Relaxed structures: C2/m TiO(20-1) on Fm-3m YP(100)

3 cells of TiO(20-1) on 5 of YP(100), with [1-32] along [01-3]; the film is strained by +2.4% and +1.1% in the plane and −1.1% along its normal. The learned potential PET-MAD placed the film on the substrate, for up to three pairs of terminations. DFT then relaxed up to 6 Å on each side of the interface, with the rest of the substrate held and the rest of the film rigid, and the same atoms of each slab alone.

The interface (45 O, 25 P, 45 Ti and 25 Y atoms), relaxed in r2SCAN+rVV10:
140
Lattice="4.009 8.018 0 -8.018 4.009 0 0 0 38.4" pbc="T T F"
P -2.004 2.008 7.122
P -6.013 6.017 7.122
P -2.004 6.017 7.122
P 2.005 6.017 7.122
P -2.004 10.026 7.122
Y -0.001 0.004 7.241
Y -4.01 4.013 7.241
Y -0.001 4.013 7.241
Y -4.01 8.022 7.241
Y -0.001 8.022 7.241
P -0.003 0.002 9.995
Y -2.005 2.006 9.969
P -4.012 4.011 9.995
P -0.003 4.011 9.995
Y -6.014 6.015 9.969
Y -2.005 6.015 9.969
Y 2.004 6.015 9.969
P -4.012 8.02 9.995
P -0.003 8.02 9.995
Y -2.005 10.024 9.969
Y 0 0 12.814
P -2.005 2.005 12.814
Y -4.009 4.009 12.814
Y 0 4.009 12.814
P -6.013 6.014 12.814
P -2.004 6.014 12.814
P 2.004 6.013 12.814
Y -4.009 8.018 12.814
Y 0 8.018 12.814
P -2.004 10.023 12.814
P -0.01 0.009 15.609
Y -2.013 2.001 15.6
Y -6.007 6.016 15.627
Y -2.01 6.006 15.575
Y 1.989 6.019 15.624
P -4.002 8 15.629
Y -2.001 10.007 15.617
P -3.979 4.006 15.677
P -0.033 4.001 15.673
P -0.012 8.012 15.69
Y -7.932 3.988 18.274
Y -4.124 8.037 18.336
Y -4.016 3.842 18.423
Y 0.052 4.129 18.436
P -2.061 10.02 18.448
P -5.989 6.006 18.534
P 2.023 6.06 18.452
Y -0.094 8.03 18.456
P -1.885 1.928 19.03
P -2.186 6.01 19.24
O 0.178 4.443 20.774
O -4.86 7.614 20.844
O -3.993 3.403 20.934
O -0.924 8.481 20.872
O -6.646 4.57 21.007
Ti -4.599 5.512 21.014
Ti 2.486 5.543 20.953
Ti -2.015 10.647 20.953
Ti -1.868 3.899 21.089
Ti 0.983 2.587 21.152
Ti -0.472 6.427 21.187
O 1.492 7.349 21.222
Ti -2.839 7.885 21.177
Ti 0.87 9.394 21.203
Ti 3.429 8.179 21.263
Ti -1.073 2.033 23.023
O 2.312 5.343 23.034
Ti -2.404 5.976 22.959
Ti -5.226 7.288 22.981
Ti -3.698 10.026 22.985
O -1.833 10.649 23.042
O 0.862 2.666 23.113
Ti -3.975 3.274 23.067
O -1.933 3.943 23.103
O -4.452 5.32 23.073
O -0.449 6.55 23.142
O -3.191 7.964 23.128
O 3.441 7.963 23.194
O 0.87 9.344 23.173
Ti 1.415 7.285 23.3
O -1.183 1.968 25.126
Ti 0.852 2.633 25.122
Ti -4.54 5.283 25.109
Ti 2.147 5.268 25.108
O -2.532 5.953 25.069
Ti -0.506 6.629 25.144
O -3.856 9.952 25.092
Ti -1.844 10.645 25.109
Ti -1.895 3.943 25.162
O -6.556 4.624 25.181
O 0.122 4.605 25.195
Ti -3.241 7.942 25.166
Ti 3.465 7.956 25.197
O -1.234 8.626 25.195
Ti 0.798 9.314 25.154
Ti -3.83 3.294 27.021
Ti -5.166 7.303 27.021
Ti 1.516 7.303 27.021
O 0.825 2.626 27.163
O -1.892 3.931 27.159
O -4.619 5.259 27.155
O 2.063 5.259 27.155
O -0.512 6.635 27.163
O -3.229 7.94 27.159
O 3.453 7.94 27.159
O 0.726 9.268 27.155
O -1.848 10.644 27.163
Ti -6.646 4.589 27.296
Ti 0.036 4.589 27.296
Ti -1.301 8.598 27.296
O -3.878 3.281 29.126
O -5.215 7.29 29.126
O 1.467 7.29 29.126
O -1.245 1.931 29.219
Ti 0.824 2.617 29.222
Ti -1.884 3.944 29.206
Ti -4.626 5.259 29.215
Ti 2.056 5.259 29.215
O -2.581 5.939 29.219
Ti -0.513 6.626 29.222
Ti -3.22 7.953 29.206
Ti 3.462 7.953 29.206
Ti 0.72 9.268 29.215
O -3.917 9.948 29.219
Ti -1.849 10.635 29.222
Ti -6.442 4.659 31.113
Ti 0.239 4.659 31.113
Ti -1.097 8.668 31.113
Ti -1.381 1.864 31.172
Ti -2.718 5.873 31.172
Ti -4.054 9.882 31.172
O 0.603 2.541 31.259
O -1.779 3.977 31.269
O -4.548 5.277 31.254
O 2.133 5.277 31.254
O -0.733 6.55 31.259
O -3.115 7.986 31.269
O 3.567 7.986 31.269
O 0.797 9.286 31.254
O -2.069 10.559 31.259

The strained slab of C2/m TiO(20-1) alone (45 O and 45 Ti atoms), relaxed in r2SCAN+rVV10:
90
Lattice="4.009 8.018 0 -8.018 4.009 0 0 0 24" pbc="T T F"
O -3.745 3.304 6.831
O -6.489 4.617 6.776
O 0.193 4.616 6.776
O -5.081 7.313 6.831
O 1.6 7.313 6.832
O -1.143 8.625 6.776
Ti -1.737 3.971 7.139
Ti -4.457 5.294 7.123
Ti 2.225 5.294 7.123
Ti -3.073 7.98 7.139
Ti 3.608 7.982 7.139
Ti 0.888 9.303 7.124
Ti 0.89 2.622 7.162
Ti -0.447 6.63 7.161
Ti -1.784 10.639 7.16
Ti -1.052 1.974 8.915
Ti -2.388 5.983 8.915
Ti -3.724 9.992 8.915
Ti -3.875 3.26 8.999
Ti -5.21 7.269 8.999
Ti 1.471 7.269 8.999
O 0.877 2.618 9.09
O -1.865 3.93 9.114
O -4.442 5.298 9.083
O 2.24 5.298 9.083
O -0.459 6.626 9.09
O -3.201 7.939 9.114
O 3.48 7.939 9.114
O 0.903 9.307 9.083
O -1.795 10.636 9.09
O -1.151 1.94 11.04
O -2.487 5.949 11.04
O -3.823 9.958 11.04
Ti 0.885 2.621 11.092
Ti -1.862 3.93 11.141
Ti -4.508 5.277 11.103
Ti 2.174 5.276 11.103
Ti -0.452 6.63 11.092
Ti -3.198 7.939 11.141
Ti 3.484 7.939 11.141
Ti 0.837 9.285 11.103
Ti -1.788 10.639 11.092
O -6.527 4.605 11.161
O 0.155 4.605 11.161
O -1.181 8.614 11.161
Ti -3.783 3.29 12.99
Ti -5.119 7.299 12.99
Ti 1.562 7.299 12.99
O 0.871 2.622 13.132
O -1.846 3.927 13.128
O -4.572 5.255 13.124
O 2.109 5.255 13.124
O -0.465 6.631 13.132
O -3.182 7.936 13.128
O 3.5 7.936 13.128
O 0.773 9.264 13.124
O -1.802 10.64 13.132
Ti -6.599 4.585 13.265
Ti 0.082 4.585 13.265
Ti -1.254 8.594 13.265
O -3.832 3.277 15.095
O -5.168 7.286 15.095
O 1.513 7.286 15.095
O -1.198 1.927 15.188
Ti 0.87 2.613 15.191
Ti -1.837 3.94 15.175
Ti -4.579 5.255 15.184
Ti 2.103 5.255 15.184
O -2.534 5.936 15.188
Ti -0.466 6.622 15.191
Ti -3.173 7.949 15.175
Ti 3.508 7.949 15.175
Ti 0.766 9.264 15.184
O -3.871 9.945 15.188
Ti -1.803 10.631 15.191
Ti -1.335 1.861 17.14
Ti -6.396 4.655 17.082
Ti 0.286 4.655 17.082
Ti -2.671 5.87 17.14
Ti -1.051 8.664 17.082
Ti -4.008 9.879 17.14
O 0.65 2.538 17.228
O -1.732 3.973 17.238
O -4.502 5.273 17.223
O 2.18 5.273 17.223
O -0.686 6.547 17.228
O -3.069 7.982 17.238
O 3.613 7.982 17.238
O 0.843 9.282 17.223
O -2.023 10.556 17.228

The interface (45 O, 25 P, 45 Ti and 25 Y atoms), relaxed in r2SCAN+rVV10:
140
Lattice="4.009 8.018 0 -8.018 4.009 0 0 0 38.4" pbc="T T F"
P -2.004 2.008 7.05
P -6.013 6.017 7.05
P -2.004 6.017 7.05
P 2.005 6.017 7.05
P -2.004 10.026 7.05
Y -0.001 0.004 7.169
Y -4.01 4.013 7.169
Y -0.001 4.013 7.169
Y -4.01 8.022 7.169
Y -0.001 8.022 7.169
P -0.003 0.002 9.923
Y -2.005 2.006 9.896
P -4.012 4.011 9.923
P -0.003 4.011 9.923
Y -6.014 6.015 9.896
Y -2.005 6.015 9.896
Y 2.004 6.015 9.896
P -4.012 8.02 9.923
P -0.003 8.02 9.923
Y -2.005 10.024 9.896
Y 0 0 12.741
P -2.005 2.005 12.741
Y -4.009 4.009 12.741
Y 0 4.009 12.741
P -6.013 6.014 12.741
P -2.004 6.014 12.741
P 2.004 6.013 12.741
Y -4.009 8.018 12.741
Y 0 8.018 12.741
P -2.004 10.023 12.741
P 0 0.007 15.53
Y -2.02 2.034 15.544
Y -6.006 6.011 15.548
Y 2.015 6.019 15.547
Y -1.984 10.021 15.542
P 0.006 4.025 15.582
Y -2.007 6.015 15.589
P -3.998 8.013 15.587
P 0.005 8.014 15.617
P -4.009 4.024 15.655
Y -0.042 0.042 18.242
P -2.011 2.063 18.335
P -1.973 10.021 18.335
Y 0.062 3.922 18.359
P -6.063 5.961 18.365
P 2.071 6.063 18.396
Y 0.016 8.027 18.442
Y -4.03 8.129 18.386
P -2.005 6.021 18.515
Y -4.006 4.006 18.578
Ti -6.8 5.534 20.806
O -1.099 7.63 20.771
O -3.747 8.72 20.818
Ti -1.711 9.526 20.787
O -0.992 0.616 20.896
O -3.882 2.146 20.86
Ti -1.922 2.49 20.867
O 0.043 3.228 20.861
Ti -0.611 5.684 20.885
Ti 3.197 6.547 20.899
O -6.719 3.37 20.992
O -2.367 4.563 21.015
O -4.943 5.914 20.979
Ti -3.116 6.62 21.021
O 1.308 6.066 21.051
Ti -1.182 0.673 22.921
Ti -3.794 2.016 22.905
Ti 0.146 3.325 22.922
O -7.189 5.345 22.868
O -0.485 5.278 22.911
Ti -5.145 6.026 22.947
Ti -1.194 7.354 22.86
Ti -3.875 8.698 22.903
O -1.864 9.41 22.852
Ti -6.557 3.352 22.955
Ti -2.507 4.663 22.968
Ti 1.555 6.037 22.951
O -5.87 8.008 23.013
O 0.796 8.035 23.029
O -4.528 4 23.055
Ti -1.773 2.686 24.827
Ti -3.108 6.721 24.824
Ti -4.448 10.72 24.829
O -3.805 2.026 24.977
O -6.554 3.338 24.985
O 0.128 3.318 24.966
O -2.636 4.64 24.999
O -5.133 6.033 24.998
O 1.54 6.026 24.998
O -1.217 7.346 24.952
O 2.709 8.646 24.981
O -3.974 8.655 24.97
Ti -4.659 3.96 25.146
Ti -6.005 7.971 25.123
Ti 0.67 7.975 25.134
O -1.905 2.658 26.932
O -3.242 6.667 26.932
O -4.578 10.676 26.932
Ti -1.277 0.639 27.027
Ti -3.923 1.982 27.009
Ti -6.571 3.326 26.994
Ti 0.111 3.326 26.994
Ti -2.614 4.648 27.027
Ti -5.259 5.992 27.009
Ti 1.423 5.992 27.009
Ti -1.225 7.335 26.994
Ti -3.95 8.657 27.027
O -7.277 5.319 27.065
O -0.596 5.319 27.065
O -1.932 9.328 27.065
O -1.242 0.651 29.037
O -3.943 1.979 29.033
O -6.554 3.333 29.036
O 0.127 3.333 29.036
O -2.579 4.66 29.037
O -5.28 5.988 29.033
O 1.402 5.988 29.033
O -1.209 7.342 29.036
O -3.915 8.669 29.037
Ti -4.532 4.011 29.111
Ti -5.869 8.02 29.111
Ti 0.813 8.02 29.111
Ti -7.321 5.305 29.185
Ti -0.64 5.305 29.185
Ti -1.976 9.314 29.185
Ti -1.256 0.647 30.965
Ti -3.868 2.003 31.003
Ti 0.039 3.297 31.027
Ti -2.593 4.656 30.965
Ti -5.204 6.012 31.003
Ti 1.477 6.012 31.003
Ti -1.298 7.306 31.027
Ti -3.929 8.665 30.965
Ti -2.634 11.315 31.027
O -1.888 2.662 31.344
O -4.628 3.978 31.325
O -3.224 6.671 31.344
O -5.964 7.987 31.325
O 0.718 7.987 31.325
O -4.56 10.68 31.344

The strained slab of C2/m TiO(20-1) alone (45 O and 45 Ti atoms), relaxed in r2SCAN+rVV10:
90
Lattice="4.009 8.018 0 -8.018 4.009 0 0 0 24" pbc="T T F"
O -0.909 0.771 6.795
O -3.786 2.038 6.773
O -6.596 3.33 6.768
O 0.084 3.328 6.768
O -2.244 4.778 6.795
O -5.121 6.048 6.771
O 1.561 6.047 6.771
O -1.25 7.338 6.766
O -3.581 8.788 6.794
Ti -6.95 5.437 6.87
Ti -0.27 5.439 6.87
Ti -1.608 9.444 6.871
Ti -1.928 2.658 6.966
Ti -3.261 6.667 6.968
Ti -4.598 10.675 6.966
Ti -1.144 0.691 8.836
Ti -3.725 2.058 8.808
Ti -6.463 3.372 8.809
Ti 0.219 3.373 8.808
Ti -2.48 4.7 8.836
O -7.107 5.384 8.846
O -0.425 5.385 8.845
Ti -5.062 6.067 8.806
Ti 1.62 6.067 8.806
Ti -1.117 7.382 8.808
Ti -3.817 8.71 8.836
O -1.761 9.395 8.846
O -4.479 4.034 8.933
O -5.815 8.043 8.933
O 0.867 8.043 8.933
Ti -1.71 2.73 10.721
Ti -3.047 6.739 10.721
Ti -4.383 10.748 10.722
O -1.239 0.66 10.882
O -3.719 2.06 10.884
O -6.495 3.362 10.871
O 0.187 3.362 10.871
O -2.575 4.669 10.882
O -5.055 6.069 10.883
O 1.626 6.069 10.883
O -1.149 7.371 10.871
O -3.912 8.678 10.882
Ti -4.604 3.993 11.046
Ti -5.94 8.001 11.046
Ti 0.742 8.001 11.045
O -1.831 2.692 12.829
O -3.167 6.701 12.829
O -4.503 10.71 12.829
Ti -1.202 0.673 12.924
Ti -3.848 2.016 12.906
Ti -6.496 3.36 12.891
Ti 0.186 3.36 12.891
Ti -2.539 4.682 12.924
Ti -5.184 6.025 12.906
Ti 1.498 6.025 12.906
Ti -1.15 7.369 12.891
Ti -3.875 8.691 12.924
O -7.202 5.353 12.962
O -0.521 5.353 12.962
O -1.857 9.362 12.962
O -1.167 0.684 14.934
O -3.868 2.012 14.93
O -6.479 3.366 14.933
O 0.202 3.366 14.933
O -2.504 4.693 14.934
O -5.205 6.021 14.93
O 1.477 6.021 14.93
O -1.134 7.375 14.933
O -3.84 8.702 14.934
Ti -4.457 4.045 15.008
Ti -5.794 8.054 15.008
Ti 0.888 8.054 15.008
Ti -7.246 5.339 15.081
Ti -0.565 5.339 15.081
Ti -1.901 9.348 15.081
Ti -1.181 0.681 16.862
Ti -3.793 2.036 16.899
Ti -6.568 3.331 16.924
Ti 0.114 3.331 16.924
Ti -2.518 4.69 16.862
Ti -5.129 6.045 16.899
Ti 1.552 6.045 16.899
Ti -1.223 7.34 16.924
Ti -3.854 8.699 16.862
O -1.813 2.696 17.241
O -4.553 4.012 17.222
O -3.149 6.705 17.241
O -5.889 8.021 17.222
O 0.793 8.021 17.222
O -4.485 10.714 17.241
